Relaxed structures from a DFT study of these cases:
- Sb on Cu's site in CuAl2 (I4/mcm)
- Sb on Al's site in CuAl2 (I4/mcm)

They can include metastable forms and reference structures, such as a clean host or a free molecule. Learned potentials proposed many of the starting structures, and made any amorphous part.

A periodic cell (Al128Cu63Sb), relaxed in r2SCAN:
192
Lattice="-12.0028 0 -9.6007 0 12.0028 -9.6007 12.0028 0 -9.6007" pbc="T T T"
Al 0.945 9.927 -26.377
Al -2.076 11.058 -26.377
Al 0.952 8.046 -23.993
Al -0.961 9.958 -23.99
Al 2.045 11.042 -23.99
Al -3.956 11.051 -23.993
Cu -0.001 6.005 -22.801
Cu -3.002 9.004 -22.794
Cu 2.999 9.001 -22.794
Cu 5.998 12.001 -22.801
Al 2.042 6.961 -21.6
Al -0.958 8.048 -21.6
Al -5.042 9.961 -21.6
Al 0.956 9.955 -21.596
Al -2.048 11.047 -21.596
Al 3.955 11.045 -21.6
Cu 0 6.007 -20.402
Cu -3.001 9.001 -20.402
Cu 3.001 9.001 -20.402
Al -0.994 3.983 -19.21
Al -3.963 5.063 -19.203
Al 2.058 5.066 -19.193
Al -2.042 6.961 -19.203
Al 3.966 6.964 -19.203
Al -5.039 8.037 -19.203
Al 0.958 8.048 -19.203
Al 6.94 8.04 -19.203
Al -6.937 9.945 -19.193
Al -0.956 9.955 -19.208
Al 5.042 9.961 -19.203
Al -3.955 11.045 -19.203
Al 2.048 11.047 -19.208
Al 8.02 11.009 -19.21
Al 1.002 2.255 -19.048
Al -9.748 11.001 -19.048
Cu 3.056 3.027 -17.975
Cu -3.027 3.056 -17.975
Cu -6.001 6.001 -18.002
Cu 0.001 6.005 -18.003
Cu 6.001 6.001 -18.002
Cu -8.976 8.946 -17.975
Cu -2.999 9.001 -18.009
Cu 3.002 9.004 -18.009
Cu 8.946 8.976 -17.975
Cu -5.998 12.001 -18.003
Cu 0 0 -17.912
Al 2.076 0.945 -16.776
Al -3.982 0.98 -16.766
Al -0.945 2.076 -16.776
Al -5.058 3.966 -16.788
Al 0.98 3.982 -16.766
Al -2.037 5.059 -16.789
Al 3.966 5.058 -16.788
Al 8.036 6.945 -16.788
Al -3.958 6.954 -16.809
Al 2.051 6.958 -16.814
Al -6.945 8.036 -16.788
Al -0.952 8.046 -16.81
Al 5.049 8.045 -16.809
Al 11.023 8.021 -16.766
Al -5.044 9.951 -16.814
Al 0.961 9.958 -16.813
Al 6.944 9.966 -16.789
Al -8.021 11.023 -16.766
Al -2.045 11.042 -16.813
Al 3.956 11.051 -16.81
Cu 0 0 -15.556
Cu -2.999 3.013 -15.585
Cu 3.013 2.999 -15.585
Cu -6.001 6.001 -15.601
Cu 0.008 6.001 -15.601
Cu 6.001 6.001 -15.601
Cu -9.004 8.99 -15.585
Cu -2.999 8.99 -15.618
Cu 3.013 9.004 -15.618
Cu 8.99 9.004 -15.585
Cu -6.001 11.995 -15.601
Al -2.045 0.961 -14.389
Al 3.956 0.952 -14.393
Al 0.961 2.045 -14.389
Al 6.944 2.037 -14.414
Al -5.044 2.051 -14.388
Al -6.945 3.966 -14.415
Al -0.952 3.956 -14.393
Al 5.049 3.958 -14.393
Al -3.958 5.049 -14.393
Al 2.051 5.044 -14.388
Al -9.966 5.059 -14.414
Al 8.036 5.058 -14.415
Al -2.037 6.944 -14.414
Al 3.966 6.945 -14.415
Al -8.045 6.954 -14.393
Al 9.951 6.958 -14.388
Al -5.058 8.036 -14.415
Al 0.98 8.021 -14.437
Al 6.954 8.045 -14.393
Al -0.945 9.927 -14.426
Al -6.958 9.951 -14.388
Al 5.059 9.966 -14.414
Al -3.982 11.023 -14.437
Al 2.076 11.058 -14.426
Cu -5.998 0.001 -13.2
Cu 0 0 -13.18
Cu -2.999 3.002 -13.193
Cu 3.002 2.999 -13.193
Cu 8.946 3.027 -13.227
Cu -8.976 3.056 -13.227
Cu -6.001 6.001 -13.201
Cu 0.001 5.998 -13.2
Cu 6.001 6.001 -13.201
Cu -3.027 8.946 -13.227
Cu 3.056 8.976 -13.227
Al -9.748 1.002 -12.154
Al 11.001 2.255 -12.154
Al 1.002 9.748 -12.154
Al -2.255 11.001 -12.154
Al -3.955 0.958 -11.999
Al 2.048 0.956 -11.995
Al 8.02 0.994 -11.992
Al -0.956 2.048 -11.995
Al 5.042 2.042 -11.999
Al -6.937 2.058 -12.009
Al -11.009 3.983 -11.992
Al -5.039 3.966 -11.999
Al 0.958 3.955 -11.999
Al 6.94 3.963 -12
Al -2.042 5.042 -11.999
Al 3.966 5.039 -11.999
Al -8.04 5.063 -12
Al 9.945 5.066 -12.009
Al -3.963 6.94 -12
Al 2.058 6.937 -12.009
Al 8.037 6.964 -11.999
Al -6.964 8.037 -11.999
Al -0.994 8.02 -11.992
Al 5.063 8.04 -12
Al -5.066 9.945 -12.009
Al 3.983 11.009 -11.992
Cu -5.996 0 -10.801
Cu 0 0 -10.801
Cu 5.996 0 -10.801
Cu -8.993 3.01 -10.801
Cu -3.001 3.001 -10.801
Cu 3.001 3.001 -10.801
Cu 8.993 3.01 -10.801
Cu -6.001 6.001 -10.801
Cu 0 5.996 -10.801
Cu 6.001 6.001 -10.801
Cu -3.01 8.993 -10.801
Cu 3.01 8.993 -10.801
Al -8.02 0.994 -9.61
Al -2.048 0.956 -9.607
Al 3.955 0.958 -9.602
Al -5.042 2.042 -9.603
Al 0.956 2.048 -9.607
Al 6.937 2.058 -9.593
Al -6.94 3.963 -9.602
Al -0.958 3.955 -9.602
Al 5.039 3.966 -9.602
Al -3.966 5.039 -9.602
Al 2.042 5.042 -9.603
Al -2.058 6.937 -9.593
Al 3.963 6.94 -9.602
Al 0.994 8.02 -9.61
Al 9.748 1.002 -9.448
Al -1.002 9.748 -9.448
Cu 0 0 -8.421
Cu 5.998 0.001 -8.402
Cu -3.002 2.999 -8.408
Cu 2.999 3.002 -8.408
Cu -0.001 5.998 -8.402
Al -3.956 0.952 -7.209
Al 2.045 0.961 -7.212
Al -6.944 2.037 -7.188
Al -0.961 2.045 -7.212
Al 5.044 2.051 -7.213
Al -5.049 3.958 -7.209
Al 0.952 3.956 -7.209
Al -2.051 5.044 -7.213
Al 3.958 5.049 -7.209
Al 2.037 6.944 -7.188
Cu 0 0 -6.046
Cu 6.001 0.008 -6
Cu -3.013 2.999 -6.017
Cu 2.999 3.013 -6.017
Cu -0.008 6.001 -6
Al -2.076 0.945 -4.825
Al 3.982 0.98 -4.836
Al 0.945 2.076 -4.825
Al -0.98 3.982 -4.836
Cu 0 0 -3.69
Sb 0 0 -1.2

A periodic cell (Al127Cu64Sb), relaxed in r2SCAN:
192
Lattice="-12.0028 0 -9.6007 0 12.0028 -9.6007 12.0028 0 -9.6007" pbc="T T T"
Cu 0 12.001 -27.593
Al 0.947 9.95 -26.397
Al -2.058 11.054 -26.373
Cu 0 12 -25.196
Al 0.955 8.043 -23.994
Al -0.959 9.957 -23.994
Al 2.042 11.044 -23.997
Al -3.952 11.051 -23.999
Cu -0.001 5.998 -22.797
Cu -3.005 9.001 -22.797
Cu 3.001 9.001 -22.8
Al 2.047 6.955 -21.602
Al -0.957 8.045 -21.602
Al -5.044 9.964 -21.602
Al 0.957 9.959 -21.602
Al 6.958 9.963 -21.602
Al -2.047 11.049 -21.602
Al 3.954 11.044 -21.602
Al -8.007 11.068 -21.602
Cu -0.001 5.998 -20.406
Cu -3.005 9.001 -20.406
Cu 3.001 9.001 -20.404
Al 0.968 2.047 -19.195
Al -0.955 3.948 -19.207
Al -3.959 5.043 -19.202
Al 2.049 5.051 -19.205
Al -2.049 6.953 -19.21
Al 3.963 6.961 -19.207
Al -5.054 8.047 -19.207
Al 0.955 8.043 -19.21
Al 6.958 8.047 -19.2
Al -6.955 9.97 -19.195
Al -0.959 9.957 -19.21
Al 5.045 9.956 -19.203
Al 2.042 11.044 -19.206
Al 8.033 11.043 -19.192
Al -3.952 11.051 -19.205
Al -9.92 11.085 -19.144
Cu -3.002 3.003 -18.001
Cu 3.006 3.003 -18.001
Cu -6 6 -18.001
Cu -0.003 5.995 -18.015
Cu 6.002 6.003 -18.001
Cu -9.004 9.002 -17.992
Cu -3.007 8.999 -18.015
Cu 2.998 9.002 -18.008
Cu 8.978 8.999 -17.981
Cu 0 12 -18.008
Al 2.045 0.959 -16.791
Al -0.958 2.041 -16.8
Al 5.051 2.051 -16.798
Al 0.956 3.946 -16.812
Al -5.043 3.959 -16.8
Al -2.048 5.042 -16.809
Al 3.962 5.042 -16.801
Al -9.951 6.944 -16.773
Al 2.051 6.944 -16.83
Al -3.96 6.954 -16.809
Al 8.042 6.954 -16.794
Al -6.961 8.044 -16.8
Al -0.965 8.037 -16.823
Al 5.042 8.044 -16.802
Al 11.038 8.037 -16.78
Al 0.947 9.95 -16.807
Al -5.056 9.958 -16.812
Al 6.947 9.958 -16.791
Al -8.043 11.047 -16.791
Al 3.96 11.047 -16.811
Al -2.058 11.054 -16.83
Cu -2.999 3.001 -15.601
Cu 3.001 2.997 -15.602
Cu -6.001 6.003 -15.601
Cu -0.003 5.977 -15.622
Cu 6.003 6 -15.602
Cu -9.005 9.002 -15.595
Cu -3.025 8.999 -15.622
Cu 2.999 9.002 -15.61
Cu 8.996 8.999 -15.587
Cu 0 12.001 -15.61
Al 0.957 8.003 -14.487
Al -0.999 9.959 -14.487
Al 2.083 11.085 -14.459
Al -2.041 0.962 -14.396
Al 3.953 0.953 -14.402
Al 0.953 2.044 -14.399
Al 6.954 2.045 -14.405
Al -5.039 2.051 -14.402
Al -6.951 3.963 -14.402
Al -0.956 3.957 -14.403
Al 5.046 3.954 -14.405
Al -3.953 5.049 -14.405
Al 2.041 5.032 -14.41
Al 8.044 5.043 -14.401
Al -9.954 5.051 -14.398
Al 3.956 6.94 -14.414
Al -8.04 6.961 -14.396
Al -2.04 6.962 -14.431
Al 9.954 6.953 -14.393
Al -5.045 8.047 -14.403
Al 6.949 8.047 -14.396
Al -6.958 9.956 -14.399
Al 5.048 9.97 -14.408
Al -3.97 11.043 -14.41
Cu -5.985 0.01 -13.203
Cu -0.001 0 -13.199
Cu 5.991 -0.001 -13.202
Cu -8.992 3.017 -13.203
Cu -2.998 3.008 -13.201
Cu 3 2.991 -13.202
Cu 9 3.003 -13.202
Cu -5.994 6.005 -13.201
Cu 0.011 6.007 -13.209
Cu 6.003 5.999 -13.202
Cu -2.995 9.013 -13.209
Cu 3.037 8.977 -13.216
Al -9.937 0.995 -12.001
Al -3.947 0.965 -12.001
Al 2.042 0.953 -12.001
Al 8.007 0.989 -12.001
Al -0.953 2.049 -12.001
Al 5.043 2.042 -12.001
Al -6.95 2.052 -12.001
Al 11.04 2.059 -12.001
Al -11.041 3.958 -12.001
Al -5.04 3.962 -12.001
Al 0.961 3.957 -12.001
Al 6.956 3.955 -12.001
Al -2.041 5.045 -12.001
Al 3.99 5.006 -12.001
Al 9.956 5.044 -12.001
Al -8.037 5.055 -12.001
Al 2.092 6.874 -12.001
Al -3.957 6.962 -12.001
Al 8.045 6.956 -12.001
Al -1.074 7.928 -12.001
Al -6.953 8.049 -12.001
Al 5.06 8.039 -12.001
Sb 0.863 9.865 -12.001
Al -2.128 11.095 -12.001
Cu -5.985 0.01 -10.799
Cu -0.001 0 -10.803
Cu 5.991 -0.001 -10.799
Cu -8.992 3.017 -10.799
Cu -2.998 3.008 -10.801
Cu 3 2.991 -10.799
Cu 9 3.003 -10.799
Cu -5.994 6.005 -10.801
Cu 0.011 6.007 -10.793
Cu 6.003 5.999 -10.799
Cu -2.995 9.013 -10.793
Cu 3.037 8.977 -10.786
Al -8.023 0.979 -9.603
Al -2.041 0.962 -9.606
Al 3.953 0.953 -9.6
Al 9.94 0.955 -9.588
Al 0.953 2.044 -9.603
Al 6.954 2.045 -9.597
Al -5.039 2.051 -9.6
Al -6.951 3.963 -9.6
Al -0.956 3.957 -9.599
Al 5.046 3.954 -9.597
Al -3.953 5.049 -9.596
Al 2.041 5.032 -9.592
Al 3.956 6.94 -9.588
Al -2.04 6.962 -9.57
Al 0.957 8.003 -9.515
Al -0.999 9.959 -9.515
Cu -5.999 0.005 -8.4
Cu 5.998 0.001 -8.4
Cu -2.999 3.001 -8.401
Cu 3.001 2.997 -8.4
Cu -0.003 5.977 -8.38
Al -3.96 0.961 -7.2
Al 2.045 0.959 -7.21
Al 8.043 0.961 -7.201
Al -0.958 2.041 -7.202
Al 5.051 2.051 -7.204
Al 0.956 3.946 -7.19
Al -5.043 3.959 -7.202
Al -2.048 5.042 -7.193
Al 3.962 5.042 -7.201
Cu -6.005 0.001 -6.001
Cu 6.004 0.005 -6.001
Cu -3.002 3.003 -6.001
Cu 3.006 3.003 -6.001
Cu -0.003 5.995 -5.987
Al -2.062 0.955 -4.813
Al 3.98 0.979 -4.798
Al 0.968 2.047 -4.807
Al -0.955 3.948 -4.795
Cu -0.025 0.037 -3.615
Cu -0.025 0.037 -1.185
